Relaxed structures: Zr6CoIn2

In Zr6CoIn2, every Co atom was replaced by Mn, Fe, Ni or Ru. Each began in the structure of Zr6CoIn2, and the atoms and the lattice relaxed within its symmetry.

Zr6MnIn2 (P-62m), relaxed in HSE06:
{"group": "P-62m", "cell": {"a": 8.16, "c": 3.363}, "sites": [["In", "2d", "1/3", "2/3", 0.5], ["Mn", "1a", 0, 0, 0], ["Zr", "3f", 0, 0.3755, 0], ["Zr", "3g", 0, 0.7586, 0.5]]}

Zr6FeIn2 (P-62m), relaxed in PBEsol:
{"group": "P-62m", "cell": {"a": 8.041, "c": 3.333}, "sites": [["Fe", "1a", 0, 0, 0], ["In", "2d", "1/3", "2/3", 0.5], ["Zr", "3f", 0, 0.384, 0], ["Zr", "3g", 0, 0.7584, 0.5]]}

Zr6FeIn2 (P-62m), relaxed in HSE06:
{"group": "P-62m", "cell": {"a": 8.152, "c": 3.356}, "sites": [["Fe", "1a", 0, 0, 0], ["In", "2d", "1/3", "2/3", 0.5], ["Zr", "3f", 0, 0.3849, 0], ["Zr", "3g", 0, 0.7613, 0.5]]}

Zr6NiIn2 (P-62m), relaxed in HSE06:
{"group": "P-62m", "cell": {"a": 8.079, "c": 3.432}, "sites": [["In", "2d", "1/3", "2/3", 0.5], ["Ni", "1a", 0, 0, 0], ["Zr", "3f", 0, 0.3943, 0], ["Zr", "3g", 0, 0.7567, 0.5]]}

Zr6RuIn2 (P-62m), relaxed in HSE06:
{"group": "P-62m", "cell": {"a": 8.182, "c": 3.394}, "sites": [["In", "2d", "1/3", "2/3", 0.5], ["Ru", "1a", 0, 0, 0], ["Zr", "3f", 0, 0.389, 0], ["Zr", "3g", 0, 0.7503, 0.5]]}
